Relaxed point defects in MgBeAsN3 (Cc)

Each is one defect in a periodic cell, named by the atoms that it adds and removes. Nearby atoms may have rearranged, and its site needn't be the most stable one. Unless it was free, the lattice is the bulk crystal's, which may come from another functional.

Al in place of one Be atom (AlAs16Be15Mg16N48, charge +1), loosely relaxed in r2SCAN:
96
Lattice="0 -10.714 0 -9.3355 -5.357 -0.0366 0.0458 -5.357 -9.7262" pbc="T T T"
Be -6.175 -16.889 -9.666
As -4.662 -14.329 -9.739
As 0.026 -11.685 -9.711
Be -6.191 -11.533 -9.667
As -4.709 -8.98 -9.742
Al -1.528 -8.865 -9.696
As 0.028 -6.244 -9.712
Be -1.516 -14.195 -9.645
N -5.995 -16.83 -7.944
N -4.844 -14.196 -7.902
N -1.338 -14.147 -7.916
N -6.002 -11.473 -7.945
N -0.172 -11.519 -7.878
N -4.833 -8.844 -7.908
N -1.343 -8.814 -7.861
N -0.179 -6.148 -7.882
N -7.735 -14.502 -7.687
N -3.068 -11.827 -7.667
N -7.733 -9.149 -7.669
N -3.059 -6.471 -7.677
Mg -7.678 -17.822 -7.339
Mg -3.023 -15.138 -7.308
Mg -7.69 -12.457 -7.346
As -4.684 -12.452 -7.312
Mg -3.051 -9.81 -7.26
As 0.014 -9.794 -7.263
As -4.675 -7.093 -7.315
As -0.015 -4.401 -7.278
Be -6.187 -15.262 -7.233
Be -1.534 -12.585 -7.206
Be -6.196 -9.911 -7.23
Be -1.533 -7.202 -7.192
N -6.009 -15.316 -5.512
N -4.859 -12.603 -5.478
N -1.344 -12.635 -5.477
N -5.999 -9.964 -5.51
N -1.34 -7.277 -5.485
N -4.857 -7.248 -5.482
N -0.185 -9.925 -5.448
N -0.193 -4.561 -5.445
N -7.741 -12.286 -5.254
N -7.741 -17.641 -5.246
N -3.076 -14.973 -5.196
N -3.074 -9.609 -5.198
Mg -7.697 -14.327 -4.914
As -4.696 -14.337 -4.873
Mg -3.043 -11.658 -4.889
Mg -7.692 -8.973 -4.937
As -4.692 -8.982 -4.863
Mg -3.042 -6.312 -4.897
As -0.014 -6.305 -4.858
Be -6.203 -16.885 -4.805
Be -1.54 -14.204 -4.773
As -0.016 -11.665 -4.848
Be -6.204 -11.531 -4.804
Be -1.535 -8.846 -4.775
N -6.023 -11.469 -3.079
N -1.344 -8.782 -3.057
N -6.018 -6.106 -3.082
N -4.885 -14.187 -3.04
N -0.203 -11.508 -3.017
N -4.881 -8.835 -3.036
N -0.197 -6.157 -3.023
N -1.352 -3.432 -3.024
N -7.752 -14.505 -2.825
N -3.093 -11.821 -2.795
N -7.74 -9.142 -2.83
N -3.089 -6.492 -2.798
Mg -3.075 -4.449 -2.563
Mg -7.707 -12.466 -2.498
As -4.705 -12.449 -2.454
Mg -3.047 -9.765 -2.498
Mg -7.711 -7.095 -2.505
As -4.709 -7.096 -2.45
As -0.005 -4.421 -2.466
Be -6.229 -15.259 -2.373
Be -1.55 -12.54 -2.378
Be -6.208 -9.905 -2.373
As -0.027 -9.76 -2.435
Be -1.549 -7.224 -2.348
N -4.877 -12.605 -0.614
N -6.014 -9.967 -0.645
N -0.205 -9.887 -0.591
N -1.357 -7.265 -0.619
N -4.906 -7.24 -0.615
N -6.06 -4.603 -0.642
N -0.157 -4.581 -0.612
N -1.376 -1.817 -0.641
N -7.751 -12.29 -0.391
N -3.093 -9.567 -0.391
N -7.778 -6.928 -0.396
N -3.164 -4.293 -0.437
Mg -3.099 -11.581 -0.052
Mg -7.684 -8.968 -0.059
Mg -7.732 -14.32 -0.045
Mg -3.083 -6.334 -0.05

Al in place of one Be atom (AlAs16Be15Mg16N48, charge -1), loosely relaxed in r2SCAN:
96
Lattice="0 -10.714 0 -9.3355 -5.357 -0.0366 0.0458 -5.357 -9.7262" pbc="T T T"
Mg -7.732 -19.705 -9.719
Be -6.187 -16.895 -9.656
Be -1.506 -14.189 -9.668
Be -6.21 -11.533 -9.698
N -1.316 -14.122 -8.015
N -6.009 -11.477 -7.967
N -0.191 -6.204 -8.016
N -6.005 -16.831 -7.94
N -4.82 -14.199 -7.909
N -0.174 -11.516 -7.898
N -4.835 -8.827 -7.916
N -1.343 -8.812 -7.914
N -7.726 -14.486 -7.752
N -7.728 -9.169 -7.691
N -3.063 -6.446 -7.666
N -3.076 -11.822 -7.646
Mg -7.703 -17.864 -7.38
Mg -7.739 -12.427 -7.392
Be -6.195 -15.25 -7.268
Mg -2.953 -15.105 -7.303
As -4.695 -12.452 -7.32
Mg -3.043 -9.791 -7.314
As 0.023 -9.787 -7.32
As -4.675 -7.08 -7.318
Be -1.512 -12.626 -7.239
Be -6.242 -9.903 -7.244
Be -1.477 -7.182 -7.245
As -0.067 -4.47 -7.189
N -6.011 -15.307 -5.535
N -1.34 -12.663 -5.483
N -4.863 -12.6 -5.485
N -5.988 -9.966 -5.517
N -0.18 -9.918 -5.49
N -4.851 -7.239 -5.487
N -1.299 -7.237 -5.516
N -7.731 -17.632 -5.26
N -7.736 -12.261 -5.296
N -3.059 -9.584 -5.251
N -3.068 -14.963 -5.195
Mg -7.705 -14.299 -4.965
As -4.692 -14.337 -4.889
As -0.019 -11.666 -4.886
Mg -3.034 -11.644 -4.949
Mg -7.664 -8.964 -4.911
As -4.679 -8.98 -4.89
Mg -3.009 -6.301 -4.927
Be -6.202 -16.873 -4.826
Be -6.223 -11.534 -4.814
Be -1.517 -8.822 -4.811
As 0.007 -6.285 -4.763
N -0.121 -4.493 -4.586
Be -1.555 -3.477 -4.623
N -4.89 -14.178 -3.054
N -6.046 -11.475 -3.08
N -0.214 -11.507 -3.057
N -4.867 -8.839 -3.059
N -1.357 -8.807 -3.092
N -5.998 -6.1 -3.102
N -7.747 -14.526 -2.885
N -3.12 -11.783 -2.852
N -0.153 -6.336 -2.9
N -1.489 -3.387 -2.869
N -3.08 -6.506 -2.825
N -7.704 -9.092 -2.689
As -0.029 -4.446 -2.692
As -4.706 -12.434 -2.469
Mg -3.046 -9.762 -2.502
As -0.027 -9.766 -2.471
Mg -7.714 -7.072 -2.544
As -4.698 -7.102 -2.467
Mg -3.119 -4.479 -2.515
Be -6.24 -15.254 -2.395
Mg -7.682 -12.512 -2.428
Be -1.604 -12.526 -2.37
Be -6.22 -9.901 -2.369
Be -1.514 -7.25 -2.336
N -6.085 -4.589 -0.661
N -0.176 -4.61 -0.653
N -1.418 -1.801 -0.68
N -4.862 -12.603 -0.623
N -5.992 -9.993 -0.64
N -0.208 -9.895 -0.649
N -1.38 -7.273 -0.624
N -4.902 -7.246 -0.629
N -7.767 -6.903 -0.471
N -7.752 -12.318 -0.354
N -3.095 -9.571 -0.422
N -3.197 -4.325 -0.401
Mg -7.717 -8.971 -0.252
Al -1.56 -3.525 -0.058
As -0.028 -0.907 -0.051
Mg -3.094 -11.57 -0.022
As -4.703 -8.984 -0.022
Mg -3.08 -6.355 -0.022
As -0.035 -6.308 -0.024
As -4.776 -3.622 -0.019

Al in place of one Be atom (AlAs16Be15Mg16N48, atomic moments summing to 0.7 μB), loosely relaxed in r2SCAN:
96
Lattice="0 -10.714 0 -9.3355 -5.357 -0.0366 0.0458 -5.357 -9.7262" pbc="T T T"
Mg -7.716 -19.696 -9.753
Be -6.179 -16.893 -9.667
Be -1.511 -14.197 -9.664
Be -6.202 -11.534 -9.688
N -1.336 -14.114 -7.972
N -6.011 -11.473 -7.96
N -0.183 -6.209 -7.968
N -6.001 -16.829 -7.948
N -4.83 -14.196 -7.908
N -0.172 -11.514 -7.894
N -4.836 -8.836 -7.916
N -1.348 -8.818 -7.894
N -7.73 -14.492 -7.727
N -3.078 -11.818 -7.655
N -7.729 -9.15 -7.691
N -3.061 -6.46 -7.675
Mg -7.689 -17.842 -7.359
Mg -7.718 -12.44 -7.363
Be -6.191 -15.254 -7.255
Mg -2.986 -15.12 -7.309
As -4.695 -12.449 -7.318
Mg -3.05 -9.798 -7.287
As 0.018 -9.788 -7.299
As -4.677 -7.086 -7.322
As -0.04 -4.427 -7.253
Be -1.532 -12.596 -7.224
Be -6.22 -9.902 -7.241
Be -1.503 -7.195 -7.223
N -6.014 -15.309 -5.528
N -4.867 -12.6 -5.485
N -1.342 -12.648 -5.482
N -5.994 -9.964 -5.516
N -0.18 -9.924 -5.476
N -1.315 -7.258 -5.503
N -4.852 -7.243 -5.489
N -7.733 -17.637 -5.254
N -7.744 -12.28 -5.267
N -3.078 -14.968 -5.198
N -3.064 -9.596 -5.223
N -0.149 -4.507 -5.028
Mg -7.704 -14.317 -4.935
As -4.698 -14.335 -4.884
Mg -3.042 -11.653 -4.926
As -0.016 -11.667 -4.87
Mg -7.663 -8.964 -4.893
As -4.683 -8.981 -4.881
Mg -3.022 -6.307 -4.918
Be -6.2 -16.877 -4.821
Be -6.218 -11.534 -4.811
Be -1.522 -8.831 -4.8
As -0.007 -6.288 -4.801
Be -1.551 -3.491 -4.693
N -6.035 -11.469 -3.082
N -4.877 -8.837 -3.05
N -1.346 -8.789 -3.078
N -6.004 -6.101 -3.098
N -4.892 -14.184 -3.05
N -0.214 -11.512 -3.042
N -0.18 -6.232 -2.956
N -1.423 -3.421 -2.95
N -7.754 -14.519 -2.852
N -3.109 -11.807 -2.832
N -7.724 -9.113 -2.764
N -3.083 -6.503 -2.817
Mg -7.695 -12.49 -2.472
As -4.708 -12.444 -2.467
Mg -3.044 -9.765 -2.51
As -0.032 -9.769 -2.452
Mg -7.713 -7.074 -2.531
As -4.703 -7.098 -2.461
Mg -3.105 -4.47 -2.541
As -0.017 -4.431 -2.549
Be -6.236 -15.256 -2.385
Be -1.578 -12.536 -2.383
Be -6.209 -9.904 -2.372
Be -1.536 -7.235 -2.342
N -6.073 -4.596 -0.654
N -1.404 -1.818 -0.677
N -4.868 -12.606 -0.622
N -6.004 -9.979 -0.647
N -0.212 -9.9 -0.624
N -1.366 -7.269 -0.625
N -4.902 -7.243 -0.625
N -0.164 -4.595 -0.644
N -7.766 -6.918 -0.455
N -7.75 -12.306 -0.382
N -3.095 -9.569 -0.414
N -3.181 -4.315 -0.425
Mg -7.698 -8.964 -0.147
Mg -3.093 -11.576 -0.04
As -4.705 -8.977 -0.02
Mg -3.08 -6.348 -0.034
As -0.023 -6.321 -0.008
As -4.765 -3.625 -0.021
Al -1.571 -3.518 -0.017
As -0.022 -0.913 -0.027

Al in place of one Be atom (AlAs16Be15Mg16N48, charge +1), relaxed in HSE06:
96
Lattice="0 -10.714 0 -9.3355 -5.357 -0.0366 0.0458 -5.357 -9.7262" pbc="T T T"
Be -6.173 -16.888 -9.665
As -4.665 -14.328 -9.742
As 0.025 -11.686 -9.711
Be -6.188 -11.533 -9.666
Al -1.526 -8.862 -9.693
As 0.027 -6.241 -9.711
Be -1.515 -14.195 -9.642
N -5.988 -16.833 -7.942
N -4.847 -14.186 -7.912
N -1.331 -14.149 -7.913
N -5.996 -11.476 -7.943
N -0.175 -11.511 -7.885
N -4.837 -8.835 -7.919
N -1.334 -8.818 -7.853
N -0.181 -6.14 -7.888
N -7.737 -14.508 -7.68
N -3.071 -11.832 -7.661
N -7.736 -9.152 -7.664
N -3.063 -6.476 -7.671
Mg -7.677 -17.822 -7.334
Mg -3.023 -15.137 -7.307
Mg -7.69 -12.457 -7.342
As -4.682 -12.455 -7.311
Mg -3.052 -9.809 -7.257
As 0.016 -9.799 -7.258
As -4.674 -7.098 -7.314
As -0.013 -4.406 -7.276
Be -6.184 -15.263 -7.236
Be -1.532 -12.586 -7.206
Be -6.195 -9.912 -7.231
Be -1.532 -7.202 -7.192
N -6.006 -15.318 -5.514
N -4.861 -12.609 -5.484
N -1.34 -12.638 -5.477
N -5.995 -9.964 -5.511
N -4.861 -7.255 -5.488
N -1.336 -7.278 -5.484
N -0.188 -9.933 -5.449
N -0.197 -4.568 -5.45
N -7.747 -17.636 -5.238
N -3.082 -14.966 -5.191
N -7.746 -12.279 -5.245
N -3.079 -9.602 -5.191
Mg -7.696 -14.327 -4.913
As -4.701 -14.335 -4.88
Mg -3.042 -11.658 -4.888
Mg -7.691 -8.973 -4.935
As -4.695 -8.979 -4.869
Mg -3.042 -6.311 -4.897
As -0.018 -6.303 -4.861
Be -6.203 -16.885 -4.805
Be -1.54 -14.205 -4.773
As -0.02 -11.664 -4.85
Be -6.202 -11.53 -4.804
Be -1.535 -8.846 -4.773
N -4.888 -14.178 -3.053
N -6.014 -11.47 -3.079
N -1.338 -8.783 -3.055
N -6.012 -6.108 -3.082
N -0.207 -11.498 -3.025
N -4.884 -8.825 -3.047
N -0.2 -6.149 -3.032
N -1.346 -3.432 -3.023
N -7.755 -14.511 -2.819
N -3.095 -11.825 -2.791
N -7.741 -9.147 -2.824
N -3.092 -6.497 -2.793
Mg -3.075 -4.449 -2.563
Mg -7.706 -12.465 -2.497
As -4.703 -12.451 -2.453
Mg -3.047 -9.764 -2.495
Mg -7.711 -7.095 -2.502
As -0.004 -4.422 -2.468
Be -6.227 -15.258 -2.376
Be -1.548 -12.539 -2.382
Be -6.204 -9.905 -2.376
As -0.027 -9.762 -2.431
As -4.709 -7.098 -2.449
Be -1.547 -7.224 -2.349
N -4.879 -12.612 -0.621
N -6.011 -9.967 -0.647
N -0.207 -9.893 -0.596
N -1.353 -7.266 -0.619
N -4.908 -7.248 -0.621
N -6.056 -4.604 -0.645
N -0.159 -4.595 -0.622
N -1.368 -1.812 -0.643
N -7.753 -12.283 -0.386
N -3.097 -9.559 -0.384
N -7.781 -6.92 -0.389
N -3.172 -4.288 -0.432
Mg -7.683 -8.967 -0.057
Mg -7.73 -14.319 -0.044
Mg -3.097 -11.578 -0.05
Mg -3.083 -6.336 -0.047
As -4.759 -3.621 -0.02

Al in place of one Be atom (AlAs16Be15Mg16N48, atomic moments summing to 0.7 μB), loosely relaxed in HSE06:
96
Lattice="0 -10.714 0 -9.3355 -5.357 -0.0366 0.0458 -5.357 -9.7262" pbc="T T T"
Be -6.178 -16.892 -9.665
Be -1.512 -14.196 -9.665
Be -6.201 -11.535 -9.689
N -1.326 -14.119 -7.975
N -6.008 -11.479 -7.96
N -0.187 -6.195 -7.977
N -5.994 -16.832 -7.945
N -4.834 -14.189 -7.918
N -0.174 -11.508 -7.901
N -4.836 -8.826 -7.924
N -1.339 -8.822 -7.882
N -7.733 -14.496 -7.72
N -7.732 -9.158 -7.694
N -3.064 -6.463 -7.671
N -3.08 -11.826 -7.649
Mg -7.687 -17.846 -7.354
Mg -7.723 -12.438 -7.354
Be -6.19 -15.256 -7.256
Mg -2.984 -15.118 -7.307
As -4.695 -12.454 -7.32
Mg -3.05 -9.8 -7.282
As 0.021 -9.791 -7.293
As -4.674 -7.089 -7.321
Be -1.528 -12.602 -7.225
Be -6.221 -9.905 -7.246
Be -1.498 -7.191 -7.224
As -0.037 -4.432 -7.248
N -6.011 -15.31 -5.528
N -1.338 -12.653 -5.481
N -4.868 -12.607 -5.493
N -5.99 -9.964 -5.519
N -0.184 -9.93 -5.478
N -1.311 -7.254 -5.502
N -4.857 -7.249 -5.495
N -7.748 -12.268 -5.252
N -7.74 -17.633 -5.244
N -3.083 -14.962 -5.192
N -3.071 -9.59 -5.215
N -0.152 -4.509 -5.023
Mg -7.704 -14.312 -4.935
As -4.701 -14.333 -4.889
Mg -3.039 -11.654 -4.925
As -0.022 -11.665 -4.874
Mg -7.668 -8.969 -4.894
As -4.689 -8.976 -4.885
Mg -3.023 -6.306 -4.918
Be -6.202 -16.878 -4.82
Be -6.215 -11.532 -4.811
Be -1.523 -8.828 -4.798
As -0.011 -6.278 -4.802
Be -1.543 -3.499 -4.691
N -4.895 -14.173 -3.061
N -6.026 -11.471 -3.081
N -0.217 -11.502 -3.051
N -4.883 -8.829 -3.061
N -1.34 -8.788 -3.077
N -5.998 -6.104 -3.097
N -0.185 -6.222 -2.959
N -1.415 -3.425 -2.948
N -7.756 -14.524 -2.848
N -3.108 -11.812 -2.828
N -7.731 -9.126 -2.76
N -3.087 -6.507 -2.811
Mg -7.695 -12.488 -2.472
As -4.704 -12.445 -2.465
Mg -3.045 -9.764 -2.51
As -0.031 -9.77 -2.454
Mg -7.711 -7.079 -2.534
As -4.703 -7.102 -2.461
Mg -3.106 -4.469 -2.542
As -0.018 -4.435 -2.543
Be -6.233 -15.257 -2.389
Be -1.575 -12.539 -2.386
Be -6.208 -9.906 -2.372
Be -1.533 -7.232 -2.343
N -6.067 -4.598 -0.658
N -0.166 -4.605 -0.651
N -1.392 -1.815 -0.681
N -4.87 -12.61 -0.629
N -6 -9.979 -0.647
N -0.215 -9.906 -0.634
N -4.905 -7.252 -0.632
N -1.363 -7.269 -0.626
N -7.77 -6.911 -0.454
N -7.754 -12.297 -0.378
N -3.099 -9.563 -0.411
N -3.191 -4.308 -0.419
Mg -7.695 -8.962 -0.142
Mg -7.757 -14.338 -0.031
Mg -3.089 -11.574 -0.04
As -4.707 -8.976 -0.022
Mg -3.081 -6.349 -0.031
As -0.026 -6.323 -0.006
As -4.77 -3.62 -0.023
Al -1.571 -3.514 -0.01
As -0.022 -0.908 -0.03

Al in place of one Be atom (AlAs16Be15Mg16N48, charge -1), relaxed in HSE06:
96
Lattice="0 -10.714 0 -9.3355 -5.357 -0.0366 0.0458 -5.357 -9.7262" pbc="T T T"
Mg -7.731 -19.705 -9.725
Be -6.187 -16.893 -9.657
Be -1.507 -14.188 -9.665
Be -6.21 -11.533 -9.697
N -1.308 -14.129 -8.01
N -6.004 -11.48 -7.966
N -0.196 -6.194 -8.017
N -6 -16.832 -7.94
N -4.826 -14.192 -7.916
N -0.177 -11.512 -7.904
N -4.836 -8.818 -7.924
N -1.337 -8.816 -7.905
N -7.729 -14.49 -7.742
N -7.73 -9.179 -7.694
N -3.067 -6.452 -7.663
N -3.081 -11.829 -7.641
Mg -7.701 -17.87 -7.381
Mg -7.742 -12.426 -7.387
Be -6.194 -15.251 -7.268
Mg -2.955 -15.105 -7.304
As -4.696 -12.455 -7.32
Mg -3.043 -9.793 -7.312
As 0.024 -9.791 -7.32
As -4.675 -7.082 -7.319
Be -1.511 -12.629 -7.24
Be -6.24 -9.904 -7.247
Be -1.476 -7.182 -7.245
As -0.061 -4.473 -7.195
N -6.004 -15.307 -5.534
N -1.332 -12.663 -5.484
N -4.865 -12.607 -5.492
N -5.984 -9.965 -5.518
N -0.181 -9.927 -5.496
N -4.852 -7.246 -5.494
N -1.292 -7.233 -5.515
N -7.733 -17.628 -5.257
N -7.741 -12.254 -5.285
N -3.073 -14.958 -5.191
N -3.065 -9.578 -5.243
Mg -7.702 -14.299 -4.962
As -4.693 -14.333 -4.889
As -0.018 -11.663 -4.888
Mg -3.03 -11.647 -4.945
Mg -7.662 -8.964 -4.909
As -4.681 -8.976 -4.891
Mg -3.008 -6.301 -4.925
Be -6.2 -16.873 -4.826
Be -6.222 -11.533 -4.814
Be -1.515 -8.822 -4.813
As 0.004 -6.284 -4.761
N -0.124 -4.494 -4.586
Be -1.553 -3.479 -4.623
N -4.893 -14.169 -3.062
N -6.039 -11.475 -3.08
N -0.215 -11.501 -3.065
N -4.871 -8.83 -3.067
N -1.35 -8.807 -3.093
N -5.992 -6.102 -3.102
N -7.751 -14.53 -2.877
N -0.159 -6.327 -2.905
N -1.48 -3.39 -2.869
N -3.122 -11.789 -2.844
N -3.083 -6.51 -2.819
N -7.712 -9.103 -2.689
As -0.029 -4.451 -2.693
As -4.706 -12.436 -2.469
Mg -3.045 -9.76 -2.501
As -0.027 -9.771 -2.473
Mg -7.713 -7.075 -2.54
As -4.698 -7.104 -2.467
Mg -3.119 -4.479 -2.514
Be -6.238 -15.255 -2.397
Mg -7.682 -12.508 -2.428
Be -1.601 -12.528 -2.369
Be -6.221 -9.902 -2.37
Be -1.51 -7.25 -2.335
N -0.212 -9.898 -0.659
N -6.078 -4.59 -0.663
N -0.177 -4.621 -0.663
N -1.408 -1.794 -0.679
N -4.866 -12.61 -0.631
N -5.989 -9.991 -0.641
N -4.906 -7.253 -0.637
N -1.375 -7.275 -0.623
N -7.773 -6.897 -0.463
N -7.756 -12.31 -0.351
N -3.102 -9.562 -0.416
N -3.203 -4.32 -0.397
Mg -7.72 -8.972 -0.251
Al -1.559 -3.521 -0.054
As -0.029 -0.896 -0.05
Mg -3.093 -11.566 -0.023
As -4.708 -8.98 -0.021
Mg -3.079 -6.357 -0.023
As -0.037 -6.307 -0.022
As -4.778 -3.618 -0.022
